Relaxed structures from a DFT study of these cases:
- the reaction O-H* + Ru(EtCp)(dmpd) → O-Ru(dmpd)* + EtCpH (Ru(EtCp)(dmpd) = (2,4-dimethylpentadienyl)(ethylcyclopentadienyl)ruthenium) on amorphous SiO2 with 4.1 OH per nm²
- the reaction O-H* + Ru(EtCp)(dmpd) → O-Ru(EtCp)* + Hdmpd (Ru(EtCp)(dmpd) = (2,4-dimethylpentadienyl)(ethylcyclopentadienyl)ruthenium) on amorphous SiO2 with 4.1 OH per nm²
- (2,4-dimethylpentadienyl)(ethylcyclopentadienyl)ruthenium adsorbed on amorphous SiO2 with 4.1 OH per nm²

They can include metastable forms and reference structures, such as a clean host or a free molecule. Learned potentials proposed many of the starting structures, and made any amorphous part.

A slab (C14H32O60RuSi29), relaxed in r2SCAN+rVV10 with the first 34 atoms held:
136
Lattice="12.0481 0 0 -0.1842 12.0409 0 0 0 32.5" pbc="T T F"
H 6.495 8.504 6
H 1.397 2.37 6.221
H 5.891 4.253 6.189
H 11.44 11.547 6.236
O 0.269 11.59 6.618
O 0.771 2.226 6.933
O 8.161 3.645 7.092
H 10.634 4.226 7.212
Si 6.606 3.958 7.436
Si 6.571 8.685 7.449
Si 0.771 0.764 7.654
O 7.192 10.182 7.744
H 2.94 4.14 7.884
Si 9.444 3.98 8.027
O 5.941 2.668 8.148
O 7.549 7.546 8.092
O 5.076 8.57 8.086
O 2.237 0.405 8.21
O 6.488 5.182 8.481
O 9.145 0.083 8.704
O 11.695 0.874 8.784
O 9.067 5.368 8.81
O 3.884 10.753 8.875
O 9.703 2.679 8.951
Si 7.654 6.183 8.968
Si 7.948 10.878 9
Si 3.326 0.06 9.346
Si 10.2 1.178 9.301
Si 4.285 9.267 9.312
O 8.806 9.659 9.647
O 2.968 8.441 9.835
O 6.863 11.426 10.101
O 5.329 9.28 10.562
O 2.308 11.819 10.685
Si 3.011 4.291 9.325
O 3.007 5.886 9.459
O 4.472 1.163 9.659
Si 5.363 2.515 9.668
O 4.377 3.744 9.99
O 1.794 3.578 10.128
O 7.321 6.418 10.536
Si 2.848 7.02 10.566
O 6.528 2.626 10.803
O 10.35 1.098 10.904
Si 9.194 9.473 11.218
O 1.397 6.804 11.259
O 10.678 9.996 11.514
Si 1.295 3.307 11.646
O 11.725 3.28 11.552
O 4.131 7.025 11.573
O 8.997 7.959 11.716
Si 7.105 11.492 11.705
O 9.036 3.183 11.782
Si 10.447 2.366 11.917
Si 4.96 8.396 11.909
O 7.961 0.864 12.034
Si 7.602 2.437 12.006
Si 7.656 7.077 11.967
Si 2.007 0.277 12.142
O 8.173 10.36 12.104
O 1.942 1.912 12.197
O 0.334 11.775 12.387
O 6.403 7.986 12.495
O 1.702 4.581 12.598
Si 1.174 6.124 12.719
O 5.862 11.327 12.729
O 3.97 9.253 12.849
Si 11.418 10.572 12.831
O 7.947 6.038 13.165
O 11.719 6.134 13.329
O 2.763 11.617 13.267
O 10.72 1.835 13.411
O 0.21 9.308 13.392
O 7.102 2.762 13.511
O 1.969 7.168 13.696
O 10.353 11.228 13.89
Si 3.365 10.27 13.955
Si 1.17 8.436 14.371
Si 5.948 11.277 14.379
Si 10.288 0.699 14.48
H 8.016 10.422 14.538
H 0.91 2.89 14.642
Si 8.274 6.421 14.724
O 8.73 0.967 14.798
Si 11.227 6.547 14.847
O 9.736 7.141 14.751
Si 7.359 1.861 14.865
O 2.284 9.483 14.882
O 7.124 10.262 14.868
O 4.568 10.672 14.939
O 6.211 0.729 14.96
H 2.911 4.691 14.953
H 7.038 8.274 15.147
C 1.756 2.801 15.307
C 2.827 3.736 15.449
O 7.144 7.343 15.392
O 0.177 7.709 15.432
O 8.409 5.057 15.607
O 11.201 0.797 15.806
O 11.152 5.237 15.797
H 9.328 4.889 15.888
H 7.579 3.702 16.049
H 1.475 0.779 16.249
C 2.063 1.679 16.15
H 11.414 1.658 16.183
O 7.268 2.779 16.17
H 11.94 4.816 16.217
C 3.773 3.198 16.363
H 4.691 3.675 16.673
C 3.311 1.919 16.798
H 4.555 0.243 17.046
H 1.775 6.354 17.266
Ru 1.795 3.479 17.381
C 4.018 0.948 17.689
C 1.345 5.56 17.871
H 11.198 2.432 18.022
H 5.795 2.107 18.136
H 0.306 5.735 18.117
H 3.269 0.356 18.223
H 3.957 6.069 18.158
C 11.862 3.258 18.274
H 11.332 4.199 18.347
C 4.999 1.582 18.665
C 2.228 5.001 18.842
H 0.46 0.8 19.12
C 3.592 5.594 19.069
C 0.823 2.912 19.226
H 5.464 0.819 19.291
H 4.493 2.296 19.319
H 4.32 4.847 19.388
C 1.891 3.802 19.541
C 0.857 1.532 19.825
H 3.537 6.369 19.84
H 1.866 1.233 20.109
H 2.657 3.405 20.201
H 0.227 1.498 20.719

A slab (C14H32O60RuSi29), relaxed in r2SCAN+rVV10 with the first 34 atoms held:
136
Lattice="12.0481 0 0 -0.1842 12.0409 0 0 0 32.5" pbc="T T F"
H 6.495 8.504 6
H 1.397 2.37 6.221
H 5.891 4.253 6.189
H 11.44 11.547 6.236
O 0.269 11.59 6.618
O 0.771 2.226 6.933
O 8.161 3.645 7.092
H 10.634 4.226 7.212
Si 6.606 3.958 7.436
Si 6.571 8.685 7.449
Si 0.771 0.764 7.654
O 7.192 10.182 7.744
H 2.94 4.14 7.884
Si 9.444 3.98 8.027
O 5.941 2.668 8.148
O 7.549 7.546 8.092
O 5.076 8.57 8.086
O 2.237 0.405 8.21
O 6.488 5.182 8.481
O 9.145 0.083 8.704
O 11.695 0.874 8.784
O 9.067 5.368 8.81
O 3.884 10.753 8.875
O 9.703 2.679 8.951
Si 7.654 6.183 8.968
Si 7.948 10.878 9
Si 3.326 0.06 9.346
Si 10.2 1.178 9.301
Si 4.285 9.267 9.312
O 8.806 9.659 9.647
O 2.968 8.441 9.835
O 6.863 11.426 10.101
O 5.329 9.28 10.562
O 2.308 11.819 10.685
Si 3.012 4.292 9.325
O 3.009 5.887 9.459
O 4.472 1.163 9.659
Si 5.363 2.515 9.668
O 4.377 3.743 9.99
O 1.794 3.581 10.129
O 7.321 6.418 10.536
Si 2.849 7.02 10.566
O 6.528 2.626 10.804
O 10.35 1.099 10.903
Si 9.194 9.473 11.218
O 1.398 6.802 11.26
O 10.678 9.997 11.514
Si 1.294 3.307 11.646
O 11.725 3.28 11.552
O 4.132 7.025 11.574
O 8.998 7.959 11.716
Si 7.105 11.491 11.705
O 9.036 3.183 11.782
Si 10.446 2.366 11.917
Si 4.961 8.397 11.909
O 7.961 0.864 12.033
Si 7.602 2.436 12.007
Si 7.657 7.077 11.967
Si 2.007 0.278 12.142
O 8.173 10.36 12.104
O 1.942 1.912 12.196
O 0.334 11.776 12.387
O 6.404 7.986 12.495
O 1.701 4.581 12.601
Si 1.174 6.124 12.72
O 5.863 11.328 12.73
O 3.97 9.254 12.849
Si 11.419 10.572 12.83
O 7.947 6.038 13.165
O 11.719 6.136 13.328
O 2.764 11.618 13.267
O 10.719 1.835 13.411
O 0.212 9.308 13.389
O 7.102 2.76 13.512
O 1.969 7.167 13.697
O 10.357 11.227 13.891
Si 3.365 10.271 13.954
Si 1.17 8.437 14.37
Si 5.948 11.276 14.381
Si 10.29 0.699 14.48
H 8.015 10.419 14.539
H 0.933 2.877 14.644
Si 8.274 6.419 14.725
O 8.731 0.963 14.798
Si 11.229 6.548 14.846
O 9.736 7.14 14.753
Si 7.362 1.859 14.865
H 2.956 4.656 14.926
O 2.283 9.484 14.882
O 7.123 10.259 14.868
O 4.567 10.672 14.94
O 6.213 0.727 14.963
H 7.035 8.269 15.15
C 1.78 2.786 15.307
C 2.863 3.708 15.433
O 7.144 7.338 15.394
O 0.176 7.712 15.431
O 8.412 5.054 15.605
O 11.203 0.801 15.806
O 11.159 5.237 15.795
H 9.33 4.887 15.887
H 7.585 3.699 16.049
C 2.075 1.67 16.164
H 11.415 1.665 16.178
O 7.274 2.776 16.171
H 11.951 4.818 16.208
H 1.476 0.78 16.277
C 3.805 3.171 16.352
H 4.729 3.64 16.654
C 3.328 1.904 16.805
H 4.551 0.215 17.069
H 1.817 6.361 17.214
Ru 1.832 3.488 17.372
C 4.026 0.935 17.705
C 1.389 5.578 17.833
H 11.242 2.452 18.039
H 5.823 2.073 18.128
H 0.35 5.759 18.08
H 4.005 6.084 18.104
H 3.273 0.36 18.25
C 11.904 3.283 18.28
H 11.374 4.224 18.341
C 5.021 1.569 18.668
C 2.274 5.033 18.811
C 3.639 5.628 19.024
H 0.516 0.835 19.153
C 0.869 2.95 19.232
H 5.475 0.809 19.305
H 4.528 2.301 19.312
H 4.365 4.886 19.358
C 1.938 3.845 19.528
C 0.907 1.579 19.85
H 3.587 6.418 19.779
H 1.916 1.288 20.143
H 2.708 3.457 20.19
H 0.273 1.554 20.741

A slab (C14H32O60RuSi29), relaxed in r2SCAN+rVV10 with the first 34 atoms held:
136
Lattice="12.0481 0 0 -0.1842 12.0409 0 0 0 32.5" pbc="T T F"
H 6.495 8.504 6
H 1.397 2.37 6.221
H 5.891 4.253 6.189
H 11.44 11.547 6.236
O 0.269 11.59 6.618
O 0.771 2.226 6.933
O 8.161 3.645 7.092
H 10.634 4.226 7.212
Si 6.606 3.958 7.436
Si 6.571 8.685 7.449
Si 0.771 0.764 7.654
O 7.192 10.182 7.744
H 2.94 4.14 7.884
Si 9.444 3.98 8.027
O 5.941 2.668 8.148
O 7.549 7.546 8.092
O 5.076 8.57 8.086
O 2.237 0.405 8.21
O 6.488 5.182 8.481
O 9.145 0.083 8.704
O 11.695 0.874 8.784
O 9.067 5.368 8.81
O 3.884 10.753 8.875
O 9.703 2.679 8.951
Si 7.654 6.183 8.968
Si 7.948 10.878 9
Si 3.326 0.06 9.346
Si 10.2 1.178 9.301
Si 4.285 9.267 9.312
O 8.806 9.659 9.647
O 2.968 8.441 9.835
O 6.863 11.426 10.101
O 5.329 9.28 10.562
O 2.308 11.819 10.685
Si 3.011 4.295 9.333
O 2.991 5.889 9.481
O 4.471 1.165 9.663
Si 5.368 2.516 9.672
O 4.383 3.747 9.989
O 1.801 3.588 10.151
O 7.314 6.417 10.534
Si 2.84 7.027 10.586
O 6.533 2.623 10.813
O 10.359 1.093 10.903
Si 9.203 9.464 11.209
O 1.4 6.815 11.307
O 10.698 9.976 11.466
O 11.731 3.272 11.569
O 4.128 7.034 11.587
Si 1.297 3.319 11.669
O 9.002 7.95 11.707
Si 7.118 11.487 11.704
O 9.056 3.17 11.794
Si 10.463 2.345 11.936
Si 4.963 8.402 11.91
O 7.978 0.857 12.031
Si 7.619 2.428 12.011
Si 7.654 7.08 11.962
Si 2.011 0.289 12.137
O 8.183 10.35 12.096
O 1.962 1.923 12.21
O 0.334 11.793 12.369
O 6.409 7.999 12.489
O 1.691 4.59 12.633
O 5.88 11.333 12.736
Si 1.171 6.133 12.77
O 3.976 9.27 12.845
Si 11.429 10.568 12.779
O 7.926 6.043 13.165
O 0.269 9.324 13.316
O 2.773 11.644 13.269
O 10.75 1.801 13.423
O 11.715 6.16 13.394
O 7.14 2.745 13.525
O 1.969 7.177 13.748
O 10.328 11.186 13.813
Si 3.388 10.295 13.947
Si 1.186 8.485 14.358
Si 5.976 11.283 14.386
Si 10.342 0.642 14.484
H 8.037 10.406 14.527
H 1.669 2.404 14.617
Si 8.239 6.475 14.714
O 9.682 7.245 14.7
O 8.787 0.942 14.824
H 3.811 3.376 14.84
H 3.425 5.093 14.83
Si 7.427 1.848 14.878
Si 11.18 6.689 14.859
O 2.299 9.525 14.878
O 7.145 10.256 14.865
O 4.585 10.697 14.936
O 6.261 0.729 14.978
H 7.018 8.333 15.14
H 0.196 3.204 15.295
C 1.241 2.958 15.446
O 7.096 7.393 15.364
O 0.14 7.846 15.423
C 3.478 4.204 15.467
O 8.394 5.128 15.618
O 11.264 0.599 15.788
O 11.078 5.483 15.94
H 7.599 3.712 16.045
H 9.288 5.027 15.989
H 11.867 1.284 16.135
C 2.128 3.899 16.057
H 2.153 11.862 16.056
O 7.335 2.777 16.175
H 4.233 4.385 16.234
H 11.85 5.219 16.462
H 4.46 1.276 16.838
H 11.214 3.198 16.91
C 2.473 0.276 17.024
C 1.787 4.488 17.319
C 3.586 1.063 17.437
Ru 1.736 2.312 17.456
C 11.807 3.086 17.808
H 2.529 5.15 17.756
C 1.533 0.224 18.088
H 5.702 2.908 18.143
H 0.404 11.745 18.069
C 0.739 4.058 18.203
H 11.233 2.665 18.63
H 4.477 4.104 18.57
C 3.348 1.506 18.778
C 5.123 3.32 18.97
C 2.072 0.99 19.171
C 0.792 4.552 19.624
C 4.293 2.251 19.668
H 5.824 3.781 19.667
H 0.177 5.45 19.737
H 1.81 4.796 19.934
H 1.611 1.134 20.138
H 4.966 1.517 20.128
H 0.391 3.797 20.301
H 3.722 2.691 20.491

A slab (C14H32O60RuSi29), relaxed in r2SCAN+rVV10 with the first 34 atoms held:
136
Lattice="12.0481 0 0 -0.1842 12.0409 0 0 0 32.5" pbc="T T F"
H 6.495 8.504 6
H 1.397 2.37 6.221
H 5.891 4.253 6.189
H 11.44 11.547 6.236
O 0.269 11.59 6.618
O 0.771 2.226 6.933
O 8.161 3.645 7.092
H 10.634 4.226 7.212
Si 6.606 3.958 7.436
Si 6.571 8.685 7.449
Si 0.771 0.764 7.654
O 7.192 10.182 7.744
H 2.94 4.14 7.884
Si 9.444 3.98 8.027
O 5.941 2.668 8.148
O 7.549 7.546 8.092
O 5.076 8.57 8.086
O 2.237 0.405 8.21
O 6.488 5.182 8.481
O 9.145 0.083 8.704
O 11.695 0.874 8.784
O 9.067 5.368 8.81
O 3.884 10.753 8.875
O 9.703 2.679 8.951
Si 7.654 6.183 8.968
Si 7.948 10.878 9
Si 3.326 0.06 9.346
Si 10.2 1.178 9.301
Si 4.285 9.267 9.312
O 8.806 9.659 9.647
O 2.968 8.441 9.835
O 6.863 11.426 10.101
O 5.329 9.28 10.562
O 2.308 11.819 10.685
Si 3.011 4.292 9.325
O 3.009 5.887 9.459
O 4.472 1.163 9.659
Si 5.363 2.515 9.668
O 4.377 3.743 9.99
O 1.793 3.582 10.128
O 7.321 6.418 10.536
Si 2.849 7.02 10.566
O 6.528 2.627 10.803
O 10.35 1.099 10.903
Si 9.194 9.473 11.218
O 1.398 6.802 11.259
O 10.678 9.997 11.513
Si 1.294 3.308 11.646
O 11.724 3.28 11.552
O 4.131 7.026 11.574
O 8.997 7.96 11.717
Si 7.105 11.492 11.705
O 9.036 3.183 11.783
Si 10.446 2.366 11.917
Si 4.961 8.397 11.909
O 7.962 0.865 12.031
Si 7.602 2.437 12.006
Si 7.656 7.077 11.968
Si 2.007 0.279 12.141
O 8.173 10.36 12.104
O 1.943 1.913 12.195
O 0.333 11.777 12.385
O 6.404 7.986 12.495
O 1.701 4.581 12.6
Si 1.174 6.125 12.72
O 5.863 11.33 12.73
O 3.97 9.255 12.849
Si 11.421 10.572 12.828
O 7.947 6.038 13.165
O 11.718 6.137 13.327
O 2.763 11.618 13.267
O 10.72 1.834 13.411
O 0.215 9.309 13.385
O 7.101 2.759 13.511
O 1.97 7.167 13.697
O 10.358 11.225 13.891
Si 3.365 10.271 13.955
Si 1.171 8.437 14.369
Si 5.948 11.277 14.381
Si 10.288 0.697 14.479
H 8.015 10.421 14.541
H 0.934 2.868 14.636
Si 8.274 6.42 14.725
O 8.728 0.96 14.792
Si 11.228 6.551 14.845
O 9.735 7.141 14.752
Si 7.361 1.858 14.864
H 2.974 4.629 14.898
O 2.284 9.484 14.882
O 7.122 10.261 14.869
O 4.567 10.673 14.94
O 6.211 0.728 14.964
H 7.035 8.271 15.149
C 1.782 2.773 15.297
C 2.874 3.686 15.413
O 7.143 7.34 15.394
O 0.174 7.715 15.43
O 8.412 5.056 15.607
O 11.197 0.799 15.808
O 11.159 5.24 15.796
H 9.331 4.889 15.888
H 7.588 3.699 16.048
C 2.07 1.661 16.16
H 11.406 1.663 16.181
O 7.28 2.775 16.169
H 11.952 4.819 16.203
H 1.464 0.775 16.28
C 3.814 3.147 16.332
H 4.743 3.61 16.628
C 3.327 1.887 16.796
H 4.535 0.189 17.07
H 1.864 6.359 17.182
Ru 1.847 3.487 17.357
C 4.019 0.92 17.702
C 1.428 5.583 17.806
H 11.248 2.484 18.035
H 5.825 2.047 18.111
H 0.392 5.778 18.056
H 4.051 6.064 18.067
H 3.261 0.355 18.253
C 11.92 3.309 18.27
H 11.4 4.256 18.331
C 5.021 1.552 18.658
C 2.31 5.034 18.784
C 3.682 5.616 18.99
H 0.503 0.859 19.157
C 0.885 2.969 19.221
H 5.471 0.793 19.299
H 4.536 2.294 19.296
H 4.401 4.868 19.326
C 1.965 3.854 19.509
H 3.639 6.41 19.742
C 0.907 1.602 19.847
H 1.915 1.299 20.136
H 2.732 3.462 20.17
H 0.278 1.591 20.742

A slab (C14H32O60RuSi29), relaxed in r2SCAN+rVV10 with the first 34 atoms held:
136
Lattice="12.0481 0 0 -0.1842 12.0409 0 0 0 32.5" pbc="T T F"
H 6.495 8.504 6
H 1.397 2.37 6.221
H 5.891 4.253 6.189
H 11.44 11.547 6.236
O 0.269 11.59 6.618
O 0.771 2.226 6.933
O 8.161 3.645 7.092
H 10.634 4.226 7.212
Si 6.606 3.958 7.436
Si 6.571 8.685 7.449
Si 0.771 0.764 7.654
O 7.192 10.182 7.744
H 2.94 4.14 7.884
Si 9.444 3.98 8.027
O 5.941 2.668 8.148
O 7.549 7.546 8.092
O 5.076 8.57 8.086
O 2.237 0.405 8.21
O 6.488 5.182 8.481
O 9.145 0.083 8.704
O 11.695 0.874 8.784
O 9.067 5.368 8.81
O 3.884 10.753 8.875
O 9.703 2.679 8.951
Si 7.654 6.183 8.968
Si 7.948 10.878 9
Si 3.326 0.06 9.346
Si 10.2 1.178 9.301
Si 4.285 9.267 9.312
O 8.806 9.659 9.647
O 2.968 8.441 9.835
O 6.863 11.426 10.101
O 5.329 9.28 10.562
O 2.308 11.819 10.685
Si 3.012 4.286 9.325
O 2.995 5.881 9.461
O 4.471 1.165 9.661
Si 5.365 2.516 9.67
O 4.382 3.747 9.989
O 1.803 3.554 10.124
O 7.322 6.417 10.536
Si 2.844 7.019 10.565
O 6.528 2.625 10.808
O 10.349 1.097 10.904
Si 9.194 9.474 11.218
O 1.392 6.803 11.259
O 11.725 3.277 11.538
O 10.675 10.001 11.52
Si 1.293 3.3 11.641
O 4.13 7.021 11.568
O 8.999 7.959 11.715
Si 7.104 11.49 11.705
O 9.037 3.18 11.786
Si 10.449 2.364 11.918
Si 4.959 8.392 11.906
O 7.96 0.862 12.036
Si 7.603 2.434 12.013
Si 7.657 7.079 11.966
Si 2.009 0.273 12.143
O 8.17 10.357 12.103
O 1.938 1.91 12.218
O 0.338 11.77 12.394
O 6.402 7.985 12.492
O 1.707 4.579 12.583
Si 1.181 6.121 12.721
O 5.86 11.323 12.726
O 3.965 9.245 12.846
Si 11.407 10.58 12.841
O 7.948 6.045 13.169
O 11.727 6.113 13.344
O 2.772 11.613 13.262
O 10.735 1.844 13.413
O 0.187 9.31 13.412
O 7.108 2.758 13.519
O 1.965 7.184 13.684
O 10.351 11.248 13.895
Si 3.368 10.265 13.952
Si 1.164 8.44 14.372
Si 5.952 11.272 14.375
Si 10.302 0.725 14.5
H 8.03 10.45 14.56
Si 8.262 6.438 14.728
O 8.734 0.961 14.803
H 2.106 3.786 14.82
Si 11.22 6.548 14.847
O 9.732 7.147 14.761
Si 7.364 1.855 14.874
H 2.138 1.952 14.937
O 2.279 9.488 14.881
O 7.133 10.263 14.864
O 4.575 10.657 14.935
O 6.214 0.721 14.959
H 7.046 8.309 15.133
O 7.137 7.376 15.381
O 0.184 7.695 15.438
O 8.369 5.081 15.624
H 1.756 5.34 15.676
C 2.141 4.323 15.756
O 11.121 5.251 15.823
O 11.15 0.872 15.855
C 2.142 1.537 15.937
H 9.285 4.892 15.894
H 1.695 0.546 15.995
H 11.875 1.508 15.971
H 11.895 4.689 16.02
H 7.533 3.698 16.064
O 7.261 2.765 16.183
H 4.618 5.925 16.459
C 3.298 4.25 16.595
C 3.268 1.718 16.793
C 3.851 3.003 16.991
H 4.584 0.059 17.063
C 3.893 5.507 17.165
H 3.121 6.263 17.318
Ru 1.696 3.05 17.462
H 10.784 3.122 17.495
C 3.797 0.577 17.616
H 4.672 3.049 17.7
H 2.823 11.893 17.816
C 11.667 3.122 18.115
H 4.41 5.332 18.109
H 0.075 5.301 18.426
H 12.004 0.942 18.488
H 4.214 0.919 18.564
C 0.308 4.268 18.642
C 0.24 1.964 18.686
C 1.324 3.824 19.54
C 1.277 2.397 19.556
H 2.441 5.609 19.771
H 4.069 3.658 19.962
H 1.932 1.75 20.12
C 2.216 4.71 20.352
C 3.506 4.046 20.813
H 1.653 5.053 21.228
H 4.139 4.755 21.347
H 3.305 3.211 21.487

A slab (C14H32O60RuSi29), relaxed in r2SCAN+rVV10 with the first 34 atoms held:
136
Lattice="12.0481 0 0 -0.1842 12.0409 0 0 0 32.5" pbc="T T F"
H 6.495 8.504 6
H 1.397 2.37 6.221
H 5.891 4.253 6.189
H 11.44 11.547 6.236
O 0.269 11.59 6.618
O 0.771 2.226 6.933
O 8.161 3.645 7.092
H 10.634 4.226 7.212
Si 6.606 3.958 7.436
Si 6.571 8.685 7.449
Si 0.771 0.764 7.654
O 7.192 10.182 7.744
H 2.94 4.14 7.884
Si 9.444 3.98 8.027
O 5.941 2.668 8.148
O 7.549 7.546 8.092
O 5.076 8.57 8.086
O 2.237 0.405 8.21
O 6.488 5.182 8.481
O 9.145 0.083 8.704
O 11.695 0.874 8.784
O 9.067 5.368 8.81
O 3.884 10.753 8.875
O 9.703 2.679 8.951
Si 7.654 6.183 8.968
Si 7.948 10.878 9
Si 3.326 0.06 9.346
Si 10.2 1.178 9.301
Si 4.285 9.267 9.312
O 8.806 9.659 9.647
O 2.968 8.441 9.835
O 6.863 11.426 10.101
O 5.329 9.28 10.562
O 2.308 11.819 10.685
Si 3.011 4.29 9.326
O 3.004 5.885 9.461
O 4.472 1.163 9.659
Si 5.363 2.515 9.668
O 4.379 3.745 9.989
O 1.797 3.574 10.128
O 7.32 6.417 10.536
Si 2.847 7.02 10.567
O 6.528 2.624 10.804
O 10.349 1.098 10.903
Si 9.194 9.472 11.217
O 1.395 6.806 11.261
O 10.678 9.993 11.514
Si 1.295 3.306 11.647
O 11.725 3.28 11.55
O 4.13 7.026 11.574
O 8.997 7.958 11.716
Si 7.105 11.491 11.705
O 9.036 3.182 11.78
Si 10.447 2.366 11.916
Si 4.96 8.396 11.909
O 7.96 0.863 12.038
Si 7.603 2.436 12.007
Si 7.656 7.076 11.967
Si 2.006 0.277 12.142
O 8.173 10.359 12.103
O 1.94 1.911 12.202
O 0.333 11.773 12.387
O 6.403 7.986 12.494
O 1.703 4.582 12.597
Si 1.173 6.125 12.72
O 5.861 11.325 12.727
Si 11.416 10.571 12.831
O 3.97 9.253 12.85
O 7.946 6.038 13.165
O 11.719 6.131 13.334
O 2.763 11.616 13.268
O 10.721 1.836 13.41
O 0.207 9.308 13.396
O 7.105 2.764 13.512
O 1.968 7.168 13.697
O 10.349 11.229 13.887
Si 3.366 10.27 13.956
Si 1.169 8.436 14.373
Si 5.949 11.276 14.377
Si 10.292 0.7 14.48
H 8.016 10.416 14.526
H 0.886 2.952 14.663
Si 8.272 6.423 14.725
O 9.735 7.144 14.749
O 8.737 0.977 14.809
Si 11.225 6.548 14.85
Si 7.361 1.864 14.867
O 2.284 9.483 14.883
O 7.126 10.261 14.865
O 4.568 10.674 14.94
O 6.217 0.728 14.955
H 2.818 4.813 15.039
H 7.038 8.278 15.145
C 1.731 2.873 15.33
O 7.143 7.346 15.391
O 0.178 7.708 15.436
C 2.766 3.841 15.506
O 8.405 5.06 15.609
O 11.218 0.792 15.798
O 11.144 5.241 15.802
H 9.324 4.892 15.89
C 2.069 1.742 16.148
H 7.568 3.704 16.053
H 1.511 0.82 16.22
H 11.426 1.652 16.181
O 7.257 2.781 16.172
H 11.924 4.828 16.246
C 3.722 3.315 16.416
H 4.618 3.818 16.748
C 3.302 2.01 16.814
H 4.609 0.379 17.031
Ru 1.726 3.499 17.424
H 1.643 6.377 17.413
C 4.035 1.043 17.687
H 11.139 2.373 17.988
C 1.22 5.552 17.982
H 3.304 0.405 18.193
H 5.76 2.254 18.19
H 0.171 5.691 18.207
C 11.782 3.203 18.277
H 3.811 6.115 18.341
H 11.233 4.132 18.366
C 4.979 1.685 18.695
H 0.428 0.732 19.039
C 2.096 4.979 18.951
C 0.734 2.846 19.234
C 3.44 5.595 19.225
H 5.466 0.922 19.303
H 4.438 2.359 19.362
H 4.182 4.854 19.529
C 1.776 3.748 19.598
C 0.79 1.446 19.78
H 3.352 6.337 20.025
H 1.801 1.161 20.077
H 2.54 3.344 20.256
H 0.142 1.362 20.657

A slab (H12O60Si29), relaxed in r2SCAN+rVV10 with the first 34 atoms held:
101
Lattice="12.0481 0 0 -0.1842 12.0409 0 0 0 32.5" pbc="T T F"
H 6.495 8.504 6
H 1.397 2.37 6.221
H 5.891 4.253 6.189
H 11.44 11.547 6.236
O 0.269 11.59 6.618
O 0.771 2.226 6.933
O 8.161 3.645 7.092
H 10.634 4.226 7.212
Si 6.606 3.958 7.436
Si 6.571 8.685 7.449
Si 0.771 0.764 7.654
O 7.192 10.182 7.744
H 2.94 4.14 7.884
Si 9.444 3.98 8.027
O 5.941 2.668 8.148
O 7.549 7.546 8.092
O 5.076 8.57 8.086
O 2.237 0.405 8.21
O 6.488 5.182 8.481
O 9.145 0.083 8.704
O 11.695 0.874 8.784
O 9.067 5.368 8.81
O 3.884 10.753 8.875
O 9.703 2.679 8.951
Si 7.654 6.183 8.968
Si 7.948 10.878 9
Si 3.326 0.06 9.346
Si 10.2 1.178 9.301
Si 4.285 9.267 9.312
O 8.806 9.659 9.647
O 2.968 8.441 9.835
O 6.863 11.426 10.101
O 5.329 9.28 10.562
O 2.308 11.819 10.685
Si 3.016 4.298 9.329
O 3.012 5.894 9.458
O 4.47 1.166 9.661
Si 5.365 2.517 9.668
O 4.386 3.751 9.986
O 1.812 3.594 10.157
O 7.336 6.404 10.545
Si 2.847 7.02 10.572
O 6.53 2.632 10.804
O 10.358 1.096 10.901
Si 9.191 9.475 11.218
O 1.403 6.781 11.276
O 11.737 3.279 11.547
O 10.68 9.993 11.5
O 4.129 7.03 11.579
O 9.053 3.192 11.749
Si 1.304 3.311 11.67
O 8.999 7.962 11.723
Si 7.109 11.5 11.703
Si 10.457 2.369 11.905
Si 4.958 8.401 11.909
O 7.976 0.871 12.014
Si 7.623 2.444 11.99
Si 7.656 7.081 11.974
Si 2.009 0.282 12.14
O 8.174 10.366 12.103
O 1.952 1.915 12.219
O 0.331 11.787 12.361
O 6.405 7.997 12.479
O 1.692 4.571 12.65
Si 1.172 6.119 12.745
O 5.861 11.362 12.726
Si 11.439 10.566 12.804
O 3.976 9.263 12.852
O 7.931 6.082 13.217
O 0.254 9.313 13.346
O 2.757 11.619 13.269
O 10.716 1.835 13.4
O 11.711 6.139 13.352
O 7.169 2.772 13.508
O 1.968 7.165 13.715
O 10.392 11.21 13.888
Si 3.37 10.277 13.958
Si 1.176 8.446 14.367
Si 5.936 11.338 14.377
Si 10.316 0.691 14.457
H 8.04 10.637 14.615
O 8.741 0.872 14.766
Si 8.191 6.589 14.751
O 9.718 7.145 14.817
O 6.213 0.791 14.949
Si 7.426 1.856 14.851
Si 11.212 6.563 14.867
O 2.29 9.49 14.886
O 7.15 10.367 14.873
O 4.572 10.704 14.934
H 7.164 8.628 15.08
O 7.167 7.682 15.311
O 0.148 7.761 15.418
O 11.251 0.964 15.749
O 8.024 5.303 15.747
H 11.921 4.656 15.86
O 11.203 5.291 15.861
H 7.651 3.723 15.963
O 7.471 2.778 16.147
H 11.209 0.367 16.496
H 8.042 5.561 16.674
